Relaxed structures: amorphous Al0.5La0.5O0.91N0.39 on 4H-SiC

The learned potential PET-MAD made the insulator by melting and quenching. DFT then relaxed each cell, the stacks only partly.

A periodic stack with two interfaces, and hydrogen caps where the channel is cut (Al22C120H24La22N20O48Si120), relaxed in r2SCAN:
376
Lattice="9.2284 5.328 0 -9.2284 5.328 0 0 0 46.3203" pbc="T T T"
Si -4.615 7.926 0.021
Si 1.589 8.002 0.064
C -1.522 4.441 0.485
C 1.583 4.479 0.537
C -3.056 1.772 0.641
C 0.051 1.776 0.608
C 3.065 1.778 0.617
C -7.689 4.443 0.644
C 4.621 4.396 0.647
C -4.614 4.465 0.592
Si 6.17 5.293 0.585
C 0.016 7.135 0.603
C 3.134 7.115 0.636
C -3.068 7.106 0.672
C -1.503 9.769 0.708
Si -1.526 4.444 2.444
Si 1.541 4.455 2.447
Si 0.021 1.78 2.492
Si -7.687 4.445 2.51
Si -4.622 4.445 2.482
Si -6.157 7.098 2.493
Si -3.076 7.094 2.522
Si 0.002 7.099 2.484
Si 3.081 7.106 2.5
Si -3.076 1.792 2.564
Si 4.596 4.421 2.569
Si -1.516 9.759 2.59
C -1.538 0.888 3.142
C 1.538 0.888 3.142
C -6.152 3.552 3.142
C -3.076 3.552 3.142
C 0 3.552 3.142
C 3.076 3.552 3.142
C 6.152 3.552 3.142
C -4.614 6.216 3.142
C -1.538 6.216 3.142
C 1.538 6.216 3.142
C 4.614 6.216 3.142
C 0 8.88 3.142
Si -1.538 0.888 5.036
Si 1.538 0.888 5.036
Si -6.152 3.552 5.036
Si -3.076 3.552 5.036
Si 0 3.552 5.036
Si 3.076 3.552 5.036
Si 6.152 3.552 5.036
Si -4.614 6.216 5.036
Si -1.538 6.216 5.036
Si 1.538 6.216 5.036
Si 4.614 6.216 5.036
Si 0 8.88 5.036
C -3.076 1.776 5.666
C 0 1.776 5.666
C 3.076 1.776 5.666
C -7.69 4.44 5.666
C -4.614 4.44 5.666
C -1.538 4.44 5.666
C 1.538 4.44 5.666
C 4.614 4.44 5.666
C 7.69 4.44 5.666
C -3.076 7.104 5.666
C 0 7.104 5.666
C 3.076 7.104 5.666
Si -3.076 1.776 7.554
Si 0 1.776 7.554
Si 3.076 1.776 7.554
Si -7.69 4.44 7.554
Si -4.614 4.44 7.554
Si -1.538 4.44 7.554
Si 1.538 4.44 7.554
Si 4.614 4.44 7.554
Si 7.69 4.44 7.554
Si -3.076 7.104 7.554
Si 0 7.104 7.554
Si 3.076 7.104 7.554
C 0 0 8.178
C -4.614 2.664 8.178
C -1.538 2.664 8.178
C 1.538 2.664 8.178
C 4.614 2.664 8.178
C -6.152 5.328 8.178
C -3.076 5.328 8.178
C 0 5.328 8.178
C 3.076 5.328 8.178
C 6.152 5.328 8.178
C -1.538 7.992 8.178
C 1.538 7.992 8.178
Si 0 0 10.071
Si -4.614 2.664 10.071
Si -1.538 2.664 10.071
Si 1.538 2.664 10.071
Si 4.614 2.664 10.071
Si -6.152 5.328 10.071
Si -3.076 5.328 10.071
Si 0 5.328 10.071
Si 3.076 5.328 10.071
Si 6.152 5.328 10.071
Si -1.538 7.992 10.071
Si 1.538 7.992 10.071
C -3.076 1.776 10.702
C 0 1.776 10.702
C 3.076 1.776 10.702
C -7.69 4.44 10.702
C -4.614 4.44 10.702
C -1.538 4.44 10.702
C 1.538 4.44 10.702
C 4.614 4.44 10.702
C 7.69 4.44 10.702
C -3.076 7.104 10.702
C 0 7.104 10.702
C 3.076 7.104 10.702
H -3.076 1.776 11.772
H 0 1.776 11.772
H 3.076 1.776 11.772
H -7.69 4.44 11.772
H -4.614 4.44 11.772
H -1.538 4.44 11.772
H 1.538 4.44 11.772
H 4.614 4.44 11.772
H 7.69 4.44 11.772
H -3.076 7.104 11.772
H 0 7.104 11.772
H 3.076 7.104 11.772
H -3.076 1.776 15.632
H 0 1.776 15.632
H 3.076 1.776 15.632
H -7.69 4.44 15.632
H -4.614 4.44 15.632
H -1.538 4.44 15.632
H 1.538 4.44 15.632
H 4.614 4.44 15.632
H 7.69 4.44 15.632
H -3.076 7.104 15.632
H 0 7.104 15.632
H 3.076 7.104 15.632
C -3.076 1.776 16.702
C 0 1.776 16.702
C 3.076 1.776 16.702
C -7.69 4.44 16.702
C -4.614 4.44 16.702
C -1.538 4.44 16.702
C 1.538 4.44 16.702
C 4.614 4.44 16.702
C 7.69 4.44 16.702
C -3.076 7.104 16.702
C 0 7.104 16.702
C 3.076 7.104 16.702
Si 0 0 17.333
Si -4.614 2.664 17.333
Si -1.538 2.664 17.333
Si 1.538 2.664 17.333
Si 4.614 2.664 17.333
Si -6.152 5.328 17.333
Si -3.076 5.328 17.333
Si 0 5.328 17.333
Si 3.076 5.328 17.333
Si 6.152 5.328 17.333
Si -1.538 7.992 17.333
Si 1.538 7.992 17.333
C 0 0 19.227
C -4.614 2.664 19.227
C -1.538 2.664 19.227
C 1.538 2.664 19.227
C 4.614 2.664 19.227
C -6.152 5.328 19.227
C -3.076 5.328 19.227
C 0 5.328 19.227
C 3.076 5.328 19.227
C 6.152 5.328 19.227
C -1.538 7.992 19.227
C 1.538 7.992 19.227
Si -3.076 1.776 19.85
Si 0 1.776 19.85
Si 3.076 1.776 19.85
Si -7.69 4.44 19.85
Si -4.614 4.44 19.85
Si -1.538 4.44 19.85
Si 1.538 4.44 19.85
Si 4.614 4.44 19.85
Si 7.69 4.44 19.85
Si -3.076 7.104 19.85
Si 0 7.104 19.85
Si 3.076 7.104 19.85
C -3.076 1.776 21.738
C 0 1.776 21.738
C 3.076 1.776 21.738
C -7.69 4.44 21.738
C -4.614 4.44 21.738
C -1.538 4.44 21.738
C 1.538 4.44 21.738
C 4.614 4.44 21.738
C 7.69 4.44 21.738
C -3.076 7.104 21.738
C 0 7.104 21.738
C 3.076 7.104 21.738
Si -1.538 0.888 22.369
Si 1.538 0.888 22.369
Si -6.152 3.552 22.369
Si -3.076 3.552 22.369
Si 0 3.552 22.369
Si 3.076 3.552 22.369
Si 6.152 3.552 22.369
Si -4.614 6.216 22.369
Si -1.538 6.216 22.369
Si 1.538 6.216 22.369
Si 4.614 6.216 22.369
Si 0 8.88 22.369
C -1.538 0.888 24.262
C 1.538 0.888 24.262
C -6.152 3.552 24.262
C -3.076 3.552 24.262
C 0 3.552 24.262
C 3.076 3.552 24.262
C 6.152 3.552 24.262
C -4.614 6.216 24.262
C -1.538 6.216 24.262
C 1.538 6.216 24.262
C 4.614 6.216 24.262
C 0 8.88 24.262
Si -0.004 1.761 24.844
Si -1.545 4.432 24.847
Si 1.538 4.434 24.843
Si -4.612 4.441 24.876
Si 7.67 4.436 24.916
Si 4.606 4.453 24.946
Si -6.147 7.098 24.856
Si -3.083 7.107 24.909
Si 0 7.119 24.896
Si 3.071 7.103 24.949
Si 6.152 7.099 24.913
Si 1.544 9.759 24.909
C -0.01 1.733 26.682
C -4.604 4.439 26.726
C -6.145 7.096 26.707
C -3.079 1.786 26.807
C -1.546 4.418 26.755
C 1.512 4.408 26.751
C 7.64 4.425 26.806
C -3.097 7.096 26.797
C 1.536 9.757 26.806
C 4.562 4.462 26.879
C -0.015 7.132 26.875
C 3.042 7.101 26.873
Si -0.024 5.333 27.076
Si 1.522 2.585 27.264
Si -6.119 5.321 27.328
Si -0.035 10.624 27.341
Si -1.496 2.625 27.367
Si -4.625 2.694 27.419
Si 4.591 2.662 27.401
Si -3.083 5.311 27.418
Si 6.116 5.357 27.523
Si -1.611 7.996 27.508
Si 2.968 5.337 27.581
Si 1.541 8.024 27.599
N 1.507 2.478 28.989
O -1.224 2.569 28.979
O -4.615 2.874 29.013
O -2.914 5.218 29.012
O -5.968 5.448 28.957
O 9.105 5.359 28.968
O -4.779 7.894 29.045
O -1.699 8.003 29.13
O 6.054 5.474 29.152
O 1.477 8.157 29.23
N 2.516 5.225 29.256
Al 1.211 4.091 29.662
Al -6.228 6.995 29.769
Al 0.142 1.517 29.862
La -3.031 2.28 30.606
La -6.002 3.863 30.82
La -3.003 6.513 30.82
La 4.536 4.536 30.884
O -7.627 6.117 30.858
La -0.6 9.233 30.875
O 0.224 4.105 31.076
O 4.025 6.978 31.337
O -0.806 1.531 31.366
O -5.514 7.399 31.375
La 1.556 6.357 31.561
O -3.696 4.347 31.671
O -0.96 7.005 31.727
O 6.593 4.223 32.145
O 1.346 8.599 32.216
Al 2.295 1.474 32.315
Al -0.352 2.932 32.393
O 2.948 4.651 32.482
O 1.247 2.647 33.154
O -6.351 5.582 33.35
Al -3.346 4.203 33.438
N -1.747 3.086 33.582
O 0.829 5.624 33.821
Al 1.943 4.243 33.861
La -1.04 6.889 34.123
O -4.744 3.352 34.162
N -3.144 5.883 34.196
La 6.727 5.068 34.39
La 2.14 9.053 34.499
La -5.505 7.012 35.17
O -0.536 9.128 35.215
Al -1.605 2.644 35.374
O 4.894 6.206 35.368
N 2.593 3.867 35.472
Al -4.363 2.623 35.743
O 5.461 3.647 35.856
Al -2.994 5.34 35.985
Al 4.038 4.8 36.105
N -7.362 5.391 36.149
N -1.242 1.08 36.199
N -2.829 3.533 36.323
O -1.427 6.138 36.474
Al 0.072 10.421 36.465
N 3.57 8.407 36.921
N -4.455 5.924 37.013
Al -6.029 4.865 37.298
La 0.972 4.888 37.403
La -2.263 8.084 37.515
N 3.314 5.341 37.686
Al 2.973 7.126 38.023
Al 7.487 6.095 38.098
N -0.597 9.892 38.164
O 1.25 7.114 38.311
O 6.033 5.078 38.638
La -3.507 4.031 38.794
O 1.108 3.324 39.082
O -6.276 4.937 39.06
N -1.821 2.201 39.243
Al 4.355 5.28 39.153
O 3.959 7.024 39.599
O -3.089 7.211 39.603
La 3.264 1.978 39.654
La 0.93 9.056 39.728
O -1.302 4.915 39.796
Al -0.42 3.299 39.939
O 4.099 4.128 40.434
Al -1.897 6.363 40.624
La 6.746 4.062 40.818
O -0.636 7.548 40.829
Al -2.323 2.294 41.046
N -3.718 3.575 41.212
Al 4.378 7.47 41.261
N -0.653 2.745 41.712
O 5.804 6.316 41.702
O -0.256 10.002 41.709
N -6.274 6.785 41.832
O -2.592 6.401 42.315
O 2.977 7.557 42.294
O 5.715 3.689 42.789
La 3.279 3.662 42.936
La -4.922 4.968 42.901
La 0.752 1.132 42.958
La 0.016 7.931 43.229
La -1.423 4.322 43.398
Al -3.096 7.458 43.786
La 6.184 5.842 44.008
Al 3.235 7.198 44.017
N 0.088 5.593 44.414
N -4.427 2.667 44.525
N 3.55 5.457 44.543
O 1.599 2.732 44.591
O -3.215 5.627 44.647
O -1.531 2.329 44.687
O -6.341 5.325 44.651
O -4.629 7.844 44.7
O 1.805 7.978 44.744
N -1.717 8.199 44.658
O -0.161 10.508 44.706
Si 0.073 5.41 46.098
Si -4.573 2.713 46.23
Si 1.572 2.703 46.223
Si 3.154 5.36 46.218
Si -1.478 2.613 46.306
Si -6.19 5.334 46.261
Si -3.099 5.377 46.29
Si -1.553 8.005 46.309
Si 0.017 10.644 46.309

A periodic stack with two interfaces, and hydrogen caps where the channel is cut (Al22C120H24La22N20O48Si120), relaxed in r2SCAN:
376
Lattice="9.2284 5.328 0 -9.2284 5.328 0 0 0 47.2995" pbc="T T T"
Si -3.087 5.311 0.04
Si -6.157 5.357 0.04
Si -4.611 7.93 0.038
Si 3.08 5.301 0.073
Si 6.12 5.295 0.116
Si -0.014 10.636 0.068
C 0.007 1.762 0.624
C -4.625 4.428 0.615
C -1.539 4.409 0.6
C 1.517 4.431 0.586
C 0.013 7.096 0.591
C 3.07 7.086 0.619
C 6.144 7.09 0.597
C 1.538 9.754 0.608
C 3.061 1.77 0.657
C 4.602 4.402 0.692
C -3.057 7.079 0.654
C -1.55 9.753 0.665
Si -3.08 1.778 2.505
Si 0.002 1.776 2.513
Si 3.072 1.774 2.527
Si -4.615 4.437 2.508
Si -1.536 4.434 2.501
Si 1.529 4.439 2.499
Si 4.612 4.431 2.548
Si -3.071 7.099 2.523
Si 0.006 7.101 2.493
Si 3.074 7.103 2.505
Si -1.54 9.761 2.538
Si 1.539 9.763 2.512
C -1.538 0.888 3.142
C 1.538 0.888 3.142
C -6.152 3.552 3.142
C -3.076 3.552 3.142
C 0 3.552 3.142
C 3.076 3.552 3.142
C 6.152 3.552 3.142
C -4.614 6.216 3.142
C -1.538 6.216 3.142
C 1.538 6.216 3.142
C 4.614 6.216 3.142
C 0 8.88 3.142
Si -1.538 0.888 5.036
Si 1.538 0.888 5.036
Si -6.152 3.552 5.036
Si -3.076 3.552 5.036
Si 0 3.552 5.036
Si 3.076 3.552 5.036
Si 6.152 3.552 5.036
Si -4.614 6.216 5.036
Si -1.538 6.216 5.036
Si 1.538 6.216 5.036
Si 4.614 6.216 5.036
Si 0 8.88 5.036
C -3.076 1.776 5.666
C 0 1.776 5.666
C 3.076 1.776 5.666
C -7.69 4.44 5.666
C -4.614 4.44 5.666
C -1.538 4.44 5.666
C 1.538 4.44 5.666
C 4.614 4.44 5.666
C 7.69 4.44 5.666
C -3.076 7.104 5.666
C 0 7.104 5.666
C 3.076 7.104 5.666
Si -3.076 1.776 7.554
Si 0 1.776 7.554
Si 3.076 1.776 7.554
Si -7.69 4.44 7.554
Si -4.614 4.44 7.554
Si -1.538 4.44 7.554
Si 1.538 4.44 7.554
Si 4.614 4.44 7.554
Si 7.69 4.44 7.554
Si -3.076 7.104 7.554
Si 0 7.104 7.554
Si 3.076 7.104 7.554
C 0 0 8.178
C -4.614 2.664 8.178
C -1.538 2.664 8.178
C 1.538 2.664 8.178
C 4.614 2.664 8.178
C -6.152 5.328 8.178
C -3.076 5.328 8.178
C 0 5.328 8.178
C 3.076 5.328 8.178
C 6.152 5.328 8.178
C -1.538 7.992 8.178
C 1.538 7.992 8.178
Si 0 0 10.071
Si -4.614 2.664 10.071
Si -1.538 2.664 10.071
Si 1.538 2.664 10.071
Si 4.614 2.664 10.071
Si -6.152 5.328 10.071
Si -3.076 5.328 10.071
Si 0 5.328 10.071
Si 3.076 5.328 10.071
Si 6.152 5.328 10.071
Si -1.538 7.992 10.071
Si 1.538 7.992 10.071
C -3.076 1.776 10.702
C 0 1.776 10.702
C 3.076 1.776 10.702
C -7.69 4.44 10.702
C -4.614 4.44 10.702
C -1.538 4.44 10.702
C 1.538 4.44 10.702
C 4.614 4.44 10.702
C 7.69 4.44 10.702
C -3.076 7.104 10.702
C 0 7.104 10.702
C 3.076 7.104 10.702
H -3.076 1.776 11.772
H 0 1.776 11.772
H 3.076 1.776 11.772
H -7.69 4.44 11.772
H -4.614 4.44 11.772
H -1.538 4.44 11.772
H 1.538 4.44 11.772
H 4.614 4.44 11.772
H 7.69 4.44 11.772
H -3.076 7.104 11.772
H 0 7.104 11.772
H 3.076 7.104 11.772
H -3.076 1.776 15.632
H 0 1.776 15.632
H 3.076 1.776 15.632
H -7.69 4.44 15.632
H -4.614 4.44 15.632
H -1.538 4.44 15.632
H 1.538 4.44 15.632
H 4.614 4.44 15.632
H 7.69 4.44 15.632
H -3.076 7.104 15.632
H 0 7.104 15.632
H 3.076 7.104 15.632
C -3.076 1.776 16.702
C 0 1.776 16.702
C 3.076 1.776 16.702
C -7.69 4.44 16.702
C -4.614 4.44 16.702
C -1.538 4.44 16.702
C 1.538 4.44 16.702
C 4.614 4.44 16.702
C 7.69 4.44 16.702
C -3.076 7.104 16.702
C 0 7.104 16.702
C 3.076 7.104 16.702
Si 0 0 17.333
Si -4.614 2.664 17.333
Si -1.538 2.664 17.333
Si 1.538 2.664 17.333
Si 4.614 2.664 17.333
Si -6.152 5.328 17.333
Si -3.076 5.328 17.333
Si 0 5.328 17.333
Si 3.076 5.328 17.333
Si 6.152 5.328 17.333
Si -1.538 7.992 17.333
Si 1.538 7.992 17.333
C 0 0 19.227
C -4.614 2.664 19.227
C -1.538 2.664 19.227
C 1.538 2.664 19.227
C 4.614 2.664 19.227
C -6.152 5.328 19.227
C -3.076 5.328 19.227
C 0 5.328 19.227
C 3.076 5.328 19.227
C 6.152 5.328 19.227
C -1.538 7.992 19.227
C 1.538 7.992 19.227
Si -3.076 1.776 19.85
Si 0 1.776 19.85
Si 3.076 1.776 19.85
Si -7.69 4.44 19.85
Si -4.614 4.44 19.85
Si -1.538 4.44 19.85
Si 1.538 4.44 19.85
Si 4.614 4.44 19.85
Si 7.69 4.44 19.85
Si -3.076 7.104 19.85
Si 0 7.104 19.85
Si 3.076 7.104 19.85
C -3.076 1.776 21.738
C 0 1.776 21.738
C 3.076 1.776 21.738
C -7.69 4.44 21.738
C -4.614 4.44 21.738
C -1.538 4.44 21.738
C 1.538 4.44 21.738
C 4.614 4.44 21.738
C 7.69 4.44 21.738
C -3.076 7.104 21.738
C 0 7.104 21.738
C 3.076 7.104 21.738
Si -1.538 0.888 22.369
Si 1.538 0.888 22.369
Si -6.152 3.552 22.369
Si -3.076 3.552 22.369
Si 0 3.552 22.369
Si 3.076 3.552 22.369
Si 6.152 3.552 22.369
Si -4.614 6.216 22.369
Si -1.538 6.216 22.369
Si 1.538 6.216 22.369
Si 4.614 6.216 22.369
Si 0 8.88 22.369
C -1.538 0.888 24.262
C 1.538 0.888 24.262
C -6.152 3.552 24.262
C -3.076 3.552 24.262
C 0 3.552 24.262
C 3.076 3.552 24.262
C 6.152 3.552 24.262
C -4.614 6.216 24.262
C -1.538 6.216 24.262
C 1.538 6.216 24.262
C 4.614 6.216 24.262
C 0 8.88 24.262
Si -3.064 1.789 24.798
Si 4.617 4.418 24.777
Si 3.059 7.121 24.818
Si 0.008 1.787 24.938
Si -1.535 4.45 24.918
Si 1.556 4.454 24.894
Si 7.672 4.454 24.912
Si -6.145 7.09 24.897
Si -3.071 7.096 24.898
Si 0 7.101 24.921
Si -7.701 4.448 24.966
Si -4.615 4.417 24.958
C -3.037 1.825 26.611
C 4.626 4.368 26.586
C 3.026 7.153 26.64
C -1.516 4.471 26.801
C 1.627 4.491 26.832
C -6.107 7.079 26.78
C -3.06 7.099 26.778
C 0.004 7.105 26.824
C 0.018 1.849 26.881
C -7.739 4.469 26.901
C 7.613 4.496 26.853
C -4.611 4.374 26.967
Si 3.276 5.427 27.186
Si 5.958 5.454 27.2
Si 4.612 7.779 27.316
Si -4.568 8.002 27.34
Si -1.611 2.712 27.408
Si 1.647 2.704 27.387
Si -1.538 8.008 27.389
Si -3.033 5.349 27.548
Si 0.04 5.317 27.47
Si 1.545 7.989 27.502
Si -0.095 0.076 27.593
Si -6.173 5.321 27.578
N 4.628 6.134 28.46
O -1.967 2.684 29
O 1.948 2.807 29.041
O 4.647 2.896 28.996
O -1.529 8.096 29.03
O 0.169 5.159 29.112
N -2.949 5.484 29.232
N 1.74 7.809 29.183
N -6.162 5.504 29.305
N 8.838 5.532 29.273
Al -5.874 7.256 29.784
La 6.607 4.515 30.105
La 2.579 5.965 30.21
La -0.056 2.607 30.27
La -4.416 4.277 30.513
La -1.393 6.351 30.545
La 1.047 9.588 30.578
O 3.426 2.176 31.537
O 4.659 4.826 31.699
O 4.112 7.544 31.718
O -1.966 8.449 31.738
N 1.731 4.537 31.952
N 0.42 0.949 32.13
O -1.456 3.249 32.166
O -6.327 4.44 32.205
O -3.179 5.599 32.259
Al 3.342 3.75 32.383
Al 4.91 6.292 32.64
O 1.366 7.38 32.719
Al -0.928 1.724 33.019
Al 0.933 5.68 33.093
Al 2.936 8.171 33.118
Al -2.121 4.539 33.159
O 6.548 6.458 33.239
La -6.967 6.255 33.368
O -0.8 5.648 33.547
La -2.945 7.816 33.672
O 3.845 6.614 34.01
N 3.866 3.494 34.182
O -2.987 3.788 34.527
O 2.715 9.061 34.746
N -0.693 2.014 34.817
Al -2.592 2.083 34.83
Al 3.279 5.137 34.844
O 1.52 5.44 34.773
O -1.381 8.807 35.083
La 0.586 7.708 35.59
La 0.153 3.939 35.941
La -4.645 4.141 36.178
O -3.632 6.448 36.161
La 8.19 5.456 36.344
N 6.082 6.712 36.348
O 3.488 5.255 36.557
O -0.743 5.817 36.993
O 1.745 2.827 37.125
La 4.318 2.97 37.058
Al 4.653 6.288 37.363
Al -2.414 6.144 37.546
N 0.58 8.961 37.524
O 4.046 7.874 37.939
O -2.345 7.693 38.42
N -3.381 4.902 38.538
O 7.695 5.072 38.579
Al -0.943 8.739 38.597
O 4.867 5.133 38.714
Al 1.868 2.52 38.86
N -5.743 6.99 38.969
Al -4.098 3.308 39.175
La -7.646 4.76 39.469
O 0.596 1.555 39.588
Al 6.367 5.617 39.588
La 1.299 6.367 39.624
O -2.877 2.095 39.651
O 1.774 4.05 39.779
Al -4.556 5.817 39.803
O -0.057 8.44 40.125
N -5.29 4.152 40.363
La -0.869 3.331 40.457
O -0.586 5.654 40.529
La 4.129 3.694 40.816
N 6.262 4.532 41.031
O -4.08 6.857 41.223
La -1.818 7.484 41.435
O 2.434 7.139 41.465
Al 3.786 8.327 41.766
O -0.906 2.928 42.623
Al 5.909 5.464 42.576
N 5.056 7.165 42.56
N 4.414 4.396 43.242
O -5.9 3.955 43.273
O -2.243 6.151 43.36
O 7.467 5.267 43.502
La 2.987 6.391 43.755
La -2.967 3.305 43.982
La -4.619 6.536 43.968
La 0.192 1.664 44.165
Al -6.139 3.732 45.008
Al 4.588 4.223 45.042
Al 7.608 4.42 45.022
Al -1.561 6.313 44.968
N -1.52 8.028 45.546
N 4.511 8.037 45.512
O -1.484 2.533 45.621
O 1.525 2.599 45.637
O -0.174 5.425 45.594
N -4.626 7.888 45.645
O 1.726 8.075 45.581
O 6.068 5.079 45.742
O 3.251 5.184 45.733
O 9.036 5.242 45.715
O -6.154 5.354 45.659
O -3.01 5.389 45.665
Si -0.015 5.321 47.236
Si 1.548 7.974 47.245
Si 4.601 7.966 47.215
Si -1.528 2.624 47.274
Si 1.547 2.651 47.261
Si -1.533 7.985 47.274
